Relaxed point defects in TiSi11N16 (Pm)

Each is one defect in a periodic cell, named by the atoms that it adds and removes. Nearby atoms may have rearranged, and its site needn't be the most stable one. Unless it was free, the lattice is the bulk crystal's, which may come from another functional.

Si in place of one N atom (N47Si34Ti3, charge +1), loosely relaxed in r2SCAN:
84
Lattice="-3.8467 5.8737 6.5985 3.8535 -5.8737 6.6025 7.7003 5.8737 0.004" pbc="T T T"
Si 2.109 1.504 0.996
Si 5.534 4.331 1.482
N 6.524 2.967 1.857
N 0.785 1.47 2.081
N 6.221 5.816 2.054
N 1.08 -1.441 2.23
Si 3.861 1.989 2.201
N 3.847 3.931 2.194
Si 0.179 -0.025 2.673
Si 0.109 2.934 2.705
Si 8.013 2.95 2.722
Si 3.598 -1.446 3.912
Si 3.62 7.359 3.909
Si 3.629 4.288 3.993
Si 3.621 1.492 4.314
N 0.167 5.877 4.321
N 2.765 -2.908 4.393
N 0.109 0.004 4.376
N -0.052 2.932 4.43
N 7.715 2.916 4.431
N 2.919 5.808 4.363
N 5.212 -1.526 4.465
N 2.869 -0.022 4.593
N 2.748 2.957 4.636
N 5.224 4.217 4.566
N 5.154 7.449 4.647
N 5.213 1.517 4.914
Ti 6.039 5.853 5.032
Ti 6.16 -0.054 5.097
Si -1.648 2.942 5.107
Si 6.148 2.913 5.154
Si 1.493 5.842 5.379
Si 1.397 -0.013 5.498
Si 9.199 0 5.453
Si 9.106 2.934 5.478
Si 1.288 2.95 5.528
N 1.637 7.329 6.237
N 1.409 -1.482 6.427
N 9.149 -1.496 6.374
N 1.372 1.458 6.436
N 9.189 1.454 6.415
N 1.362 4.451 6.416
N 6.067 -2.899 6.68
N -1.409 2.971 6.832
N -1.541 5.876 6.816
N 6.373 2.944 6.863
N 6.286 5.881 6.896
N 6.386 -0.059 6.988
Si 6.226 -1.557 7.754
Si 6.326 1.466 7.795
Si 6.336 4.404 7.791
Si -1.399 4.451 7.764
Si 6.33 7.372 7.77
Si 1.949 7.357 7.924
Si 1.591 -1.462 8.149
Si 9.305 1.458 8.146
Si 1.619 4.453 8.135
Si 1.604 1.489 8.156
N 2.587 5.867 8.522
N 2.39 -2.927 8.609
N 2.445 0.007 8.626
N 2.452 2.966 8.551
N 4.858 1.477 8.711
N 4.846 -1.518 8.779
N 7.715 1.435 8.814
N 0.003 1.534 8.798
N 4.91 4.378 8.762
N 7.709 4.45 8.81
N -0.001 4.567 8.793
N 4.941 7.356 8.798
Si 4.094 -0.001 9.221
Si 4.058 2.941 9.234
Si 4.168 5.865 9.257
Si -0.249 1.515 10.497
Si 7.472 4.392 10.501
N 6.606 2.948 10.906
N 3.834 2.937 10.968
N 4.041 5.878 10.959
N 1.342 1.587 11.107
N 6.762 5.884 11.054
N 1.331 -1.588 11.175
Ti 2.231 0.005 11.532
Si 2.209 2.961 11.557
Si 5.255 2.935 11.961

Si in place of one N atom (N47Si34Ti3, charge +3), loosely relaxed in r2SCAN:
84
Lattice="-3.8467 5.8737 6.5985 3.8535 -5.8737 6.6025 7.7003 5.8737 0.004" pbc="T T T"
Si 5.451 4.415 1.566
N 6.379 2.982 1.97
N 6.243 5.896 2.061
N 1.012 -1.352 2.159
N 3.97 1.478 2.217
N 3.834 4.34 2.214
Si 0.181 0.129 2.709
Si 0.139 2.82 2.748
Si 7.953 3.02 2.726
Si 3.56 -1.465 3.881
Si 3.599 1.501 3.925
Si 3.605 4.362 3.938
Si 3.608 7.36 3.943
N 0.227 5.828 4.328
N 2.7 -2.903 4.387
N 0.141 0.032 4.417
N 2.861 0.022 4.433
N 2.708 2.923 4.364
N 7.676 2.99 4.439
N 5.145 -1.572 4.546
N -0.04 2.945 4.48
N 2.901 5.875 4.506
N 5.183 1.59 4.579
N 5.164 4.291 4.613
N 5.167 7.45 4.628
Ti 6.045 0.005 5.045
Si -1.64 2.919 5.132
Si 6.076 2.948 5.102
Ti 6.062 5.869 5.068
Si 1.471 0.009 5.488
Si 9.107 0.018 5.492
Si 1.377 2.916 5.485
Si 9.047 2.967 5.496
Si 1.488 5.811 5.457
N 9.092 -1.466 6.429
N 9.084 1.484 6.43
N 1.453 4.393 6.429
N 1.474 -1.443 6.459
N 1.49 1.46 6.455
N 1.189 7.33 6.491
Si 4.656 -4.554 6.643
N 6.259 -3.044 6.769
N 6.293 2.929 6.83
N -1.48 5.993 6.758
N 6.262 -0.052 6.92
N -1.442 2.98 6.85
N 6.283 5.889 6.943
Si -0.488 7.321 7.269
Si 6.286 -1.53 7.81
Si 6.298 1.461 7.775
Si 6.305 4.388 7.794
Si -1.433 4.466 7.757
Si 6.296 7.381 7.802
Si 1.582 -1.491 8.195
Si 1.6 1.482 8.179
Si 9.248 1.473 8.169
Si 1.613 4.407 8.161
Si 1.776 7.36 8.29
N 2.409 -2.964 8.628
N 2.428 2.939 8.646
N 2.524 5.859 8.608
N 4.833 -1.589 8.732
N 4.842 1.453 8.725
N 2.396 -0.005 8.829
N 0.001 1.51 8.831
N 7.656 1.467 8.838
N 4.888 4.378 8.798
N -0.019 4.476 8.763
N 4.898 7.396 8.829
N 7.679 4.383 8.852
Si 4.145 -0.056 9.209
Si 4.059 2.922 9.251
Si 4.143 5.879 9.286
Si -0.358 1.513 10.496
Si 7.406 4.366 10.551
N 3.821 2.888 10.994
N 3.966 5.861 10.985
N 6.581 2.908 11.061
N 6.699 5.878 11.092
N 1.293 -1.599 11.229
Ti 2.263 -0.056 11.225
N 1.206 1.581 11.366
Si 2.224 2.986 11.571
Si 5.197 2.979 12.05

Si in place of one N atom (N47Si34Ti3, charge +5), loosely relaxed in r2SCAN:
84
Lattice="-3.8467 5.8737 6.5985 3.8535 -5.8737 6.6025 7.7003 5.8737 0.004" pbc="T T T"
Si 1.478 1.544 0.337
Si 5.446 4.369 1.548
Si 3.608 0.635 1.666
N 0.83 1.472 1.931
N 6.427 2.959 1.957
N 6.25 5.835 2.041
N 1.04 -1.457 2.153
N 3.863 4.237 2.225
Si 0.177 -0.015 2.645
Si 0.148 2.942 2.678
Si 7.99 2.966 2.775
Si 3.606 -1.463 3.933
Si 3.649 4.351 3.933
Si 3.628 7.352 3.931
Si 3.611 1.506 4.097
N 0.176 0.031 4.344
N 2.712 -2.875 4.369
N 5.216 -1.573 4.448
N -0.003 2.896 4.407
N 2.742 2.923 4.395
N 0.211 5.808 4.354
N 2.919 5.846 4.447
N 2.891 0.007 4.484
N 5.224 1.591 4.531
N 7.71 2.961 4.465
N 5.202 4.293 4.627
N 5.182 7.439 4.64
N -2.517 4.299 4.688
Ti 6.081 0.001 5.065
Si -1.593 2.902 5.096
Si 6.107 2.949 5.112
Ti 6.099 5.868 5.065
Si 1.527 5.788 5.419
Si 1.436 -0.002 5.491
Si 9.151 -0.005 5.52
Si 1.368 2.892 5.464
Si 9.081 2.967 5.526
N 9.107 -1.502 6.424
N 9.199 1.479 6.439
N 1.473 4.368 6.396
N 1.467 7.279 6.426
N 1.481 -1.436 6.471
N 1.465 1.447 6.46
N 6.251 -2.9 6.777
N -1.35 2.92 6.835
N 6.32 2.919 6.832
N 6.316 -0.034 6.924
N 6.352 5.872 6.949
N -1.32 5.986 6.937
Si -1.475 4.375 7.697
Si 6.323 -1.517 7.816
Si 6.332 1.464 7.786
Si 6.337 4.37 7.804
Si 6.351 7.341 7.829
Si 2.354 7.345 7.867
Si 1.724 4.382 8.091
Si 1.578 -1.483 8.21
Si 1.606 1.484 8.186
Si 9.292 1.462 8.182
N 2.603 5.83 8.547
N 2.404 -2.933 8.644
N 2.455 2.931 8.628
N 4.856 -1.515 8.74
N 4.872 1.462 8.734
N 0.018 4.697 8.726
N 7.696 1.455 8.832
N 4.92 4.352 8.81
N 4.868 7.352 8.771
N 2.396 0.016 8.875
N 0.032 1.571 8.92
N 7.696 4.394 8.875
Si 4.17 -0.021 9.222
Si 4.085 2.908 9.268
Si 4.207 5.825 9.336
Si -0.319 1.514 10.623
Si 7.43 4.36 10.574
N 3.822 2.835 10.999
N 6.602 2.904 11.047
N 3.993 5.853 11.014
N 6.706 5.863 11.085
Ti 2.255 0 11.167
Si 2.259 3.018 11.649
N 1.155 1.597 11.685
Si 5.206 2.942 12.044

Si in place of one N atom (N47Si34Ti3, charge -1), loosely relaxed in r2SCAN:
84
Lattice="-3.8467 5.8737 6.5985 3.8535 -5.8737 6.6025 7.7003 5.8737 0.004" pbc="T T T"
Si 2.706 1.473 1.035
Si 0.563 1.473 1.167
Si 5.396 4.37 1.587
N 6.312 2.926 1.997
N 1.029 -1.567 2.134
N 3.95 1.46 2.211
N 3.791 4.341 2.221
N 6.104 5.804 2.254
Si 0.186 -0.094 2.611
Si 0.098 3.017 2.646
Si 7.914 2.895 2.684
Si 3.612 -1.501 3.924
Si 3.617 1.484 3.902
Si 3.584 4.362 3.925
Si 3.585 7.377 3.939
N 0.168 -0.009 4.339
N 2.748 -2.937 4.419
N 2.889 -0.004 4.444
N 2.722 2.907 4.365
N 7.684 2.922 4.42
N -0.045 2.985 4.41
N 2.885 5.867 4.457
N 5.18 -1.574 4.612
N 5.174 1.568 4.62
N 5.142 4.258 4.625
N 5.147 7.467 4.632
Ti 6.069 5.864 4.931
Ti 6.094 -0.002 5.041
Si -1.639 2.946 5.09
Si 6.079 2.927 5.091
Si 1.463 0 5.443
Si 1.356 2.931 5.433
Si 1.453 5.868 5.437
Si 9.173 0.013 5.496
Si 9.072 2.935 5.488
N 1.436 -1.455 6.417
N 9.184 -1.454 6.44
N 1.435 1.467 6.396
N 1.477 4.397 6.389
N 1.467 7.338 6.397
N 9.103 1.471 6.459
N 6.574 -2.855 6.712
N -1.388 2.915 6.812
N 6.31 2.946 6.812
N -1.116 5.786 6.784
N 6.281 5.876 6.843
N 6.317 0.014 6.904
Si 6.281 4.415 7.748
Si 6.296 -1.49 7.76
Si 6.302 1.494 7.775
Si -1.363 4.377 7.762
Si 6.3 7.334 7.76
Si 1.58 1.489 8.137
Si 1.61 4.401 8.127
Si 1.682 7.331 8.132
Si 1.523 -1.431 8.164
Si 9.271 1.478 8.219
N 2.4 0.026 8.642
N 2.439 2.941 8.57
N 2.474 5.853 8.622
N 2.256 -2.857 8.734
N 4.816 -1.415 8.678
N 4.832 1.51 8.684
N 4.849 4.389 8.719
N -0.019 1.49 8.807
N 7.648 1.493 8.835
N 0.015 4.374 8.816
N 7.626 4.458 8.817
N 4.868 7.317 8.753
Si 4.074 0.041 9.196
Si 4.045 2.944 9.235
Si 4.105 5.851 9.263
Si -0.225 1.505 10.532
Si 7.435 4.395 10.534
N 4.034 0.023 10.901
N 3.865 2.944 10.953
N 6.583 2.95 11.003
N 4.023 5.859 10.974
N 6.735 5.898 11.077
N 1.294 -1.572 11.229
N 1.37 1.601 11.166
Ti 2.266 -0.012 11.575
Si 2.283 2.955 11.638
Si 5.211 2.956 12.063

Si in place of one N atom (N47Si34Ti3, charge +2, atomic moments summing to 0.6 μB), loosely relaxed in r2SCAN:
84
Lattice="-3.8467 5.8737 6.5985 3.8535 -5.8737 6.6025 7.7003 5.8737 0.004" pbc="T T T"
Si 2.044 1.484 0.991
Si 5.555 4.343 1.474
N 6.533 2.975 1.86
N 0.781 1.472 2.105
N 6.23 5.823 2.051
N 1.089 -1.439 2.237
Si 3.874 2.052 2.161
N 3.855 3.951 2.193
Si 0.175 -0.035 2.687
Si 0.098 2.944 2.714
Si 8.025 2.949 2.723
Si 3.604 -1.465 3.918
Si 3.618 7.364 3.902
Si 3.631 4.316 3.993
N 0.168 5.874 4.325
N 2.764 -2.916 4.394
N 0.103 0.005 4.383
Si 3.565 1.483 4.362
N -0.061 2.937 4.435
N 7.716 2.914 4.428
N 2.912 5.82 4.363
N 5.209 -1.543 4.511
N 2.857 -0.032 4.58
N 2.735 2.961 4.591
N 5.217 4.24 4.57
N 5.149 7.457 4.646
N 5.2 1.548 4.761
Ti 6.036 5.87 5.042
Ti 6.156 -0.042 5.057
Si -1.658 2.946 5.116
Si 6.144 2.931 5.125
Si 1.492 5.843 5.383
Si 1.381 -0.021 5.506
Si 9.2 -0.002 5.453
Si 9.105 2.93 5.48
Si 1.274 2.952 5.526
N 1.625 7.329 6.253
N 1.411 -1.484 6.428
N 9.149 -1.496 6.374
N 1.396 1.461 6.43
N 9.183 1.452 6.412
N 1.384 4.444 6.415
N 6.123 -2.92 6.714
N 6.344 2.928 6.838
N -1.397 2.97 6.839
N -1.504 5.88 6.84
N 6.295 5.879 6.9
N 6.361 -0.053 6.95
Si 6.22 -1.537 7.754
Si 6.322 1.464 7.788
Si -1.385 4.442 7.78
Si 6.331 4.393 7.781
Si 6.337 7.367 7.777
Si 1.981 7.361 7.928
Si 9.302 1.459 8.142
Si 1.63 4.446 8.138
Si 1.587 -1.464 8.152
Si 1.611 1.487 8.16
N 2.583 5.867 8.54
N 2.388 -2.929 8.608
N 2.441 0.003 8.636
N 2.455 2.962 8.563
N 4.86 1.472 8.711
N 4.844 -1.517 8.776
N 7.71 1.421 8.806
N 0.012 1.529 8.804
N 4.91 4.372 8.758
N 7.703 4.429 8.805
N 0.015 4.56 8.805
N 4.944 7.352 8.8
Si 4.091 0.001 9.224
Si 4.064 2.936 9.237
Si 4.177 5.859 9.254
Si -0.247 1.507 10.503
Si 7.467 4.391 10.498
N 6.605 2.946 10.908
N 3.842 2.929 10.973
N 4.038 5.864 10.958
N 6.756 5.882 11.048
N 1.338 1.582 11.142
N 1.323 -1.581 11.187
Ti 2.238 0 11.536
Si 2.23 2.947 11.566
Si 5.261 2.936 11.965

Si in place of one N atom (N47Si34Ti3, charge +4, atomic moments summing to 0.6 μB), loosely relaxed in r2SCAN:
84
Lattice="-3.8467 5.8737 6.5985 3.8535 -5.8737 6.6025 7.7003 5.8737 0.004" pbc="T T T"
Si 1.501 1.543 0.355
Si 5.452 4.35 1.532
Si 3.617 0.637 1.786
N 0.811 1.473 1.929
N 6.376 2.917 1.953
N 6.241 5.827 2.036
N 1.009 -1.471 2.143
N 3.863 4.221 2.211
Si 0.165 -0.022 2.642
Si 0.143 2.942 2.677
Si 7.947 2.927 2.728
Si 3.649 4.338 3.918
Si 3.635 7.357 3.916
Si 3.608 -1.475 3.987
Si 3.566 1.481 4.104
N 0.17 0.037 4.343
N 0.237 5.801 4.34
N 2.728 -2.889 4.411
N -0.006 2.902 4.41
N 2.734 2.926 4.416
N 7.697 2.948 4.438
N 2.931 5.837 4.399
N 5.228 -1.578 4.472
N 5.197 1.584 4.53
N 2.899 -0.025 4.588
N 5.196 4.29 4.628
N 5.185 7.446 4.638
N -2.504 4.305 4.685
Ti 6.097 0.008 5.044
Si -1.592 2.906 5.106
Si 6.098 2.94 5.095
Ti 6.088 5.869 5.063
Si 1.561 5.818 5.411
Si 1.414 -0.007 5.511
Si 9.156 -0.013 5.502
Si 1.361 2.912 5.478
Si 9.06 2.955 5.513
N 1.58 7.316 6.302
N 9.127 -1.507 6.404
N 9.184 1.469 6.427
N 1.466 4.393 6.405
N 1.439 -1.452 6.471
N 1.443 1.456 6.468
N 6.263 -2.901 6.78
N -1.338 2.933 6.845
N 6.326 2.922 6.82
N 6.323 -0.033 6.912
N 6.365 5.886 6.943
N -1.3 5.997 6.982
Si -1.471 4.382 7.729
Si 6.324 -1.514 7.807
Si 6.335 1.465 7.774
Si 6.344 4.378 7.792
Si 6.365 7.35 7.845
Si 1.97 7.309 7.956
Si 1.726 4.403 8.107
Si 1.58 -1.48 8.203
Si 1.616 1.491 8.193
Si 9.292 1.456 8.166
N 2.611 5.835 8.548
N 2.401 -2.933 8.636
N 2.463 2.938 8.621
N 4.853 -1.517 8.727
N 4.873 1.466 8.717
N 7.701 1.458 8.816
N 4.926 4.361 8.788
N 0.007 4.693 8.784
N 4.932 7.356 8.817
N 2.406 0.016 8.861
N 0.05 1.578 8.931
N 7.704 4.417 8.861
Si 4.17 -0.017 9.215
Si 4.094 2.92 9.257
Si 4.202 5.847 9.294
Si -0.301 1.512 10.631
Si 7.451 4.377 10.556
N 3.843 2.85 10.985
N 6.621 2.929 10.98
N 4.006 5.847 10.989
N 6.729 5.866 11.094
Ti 2.299 -0.007 11.236
N 1.186 1.592 11.687
Si 2.287 3.015 11.651
Si 5.255 2.935 12.012
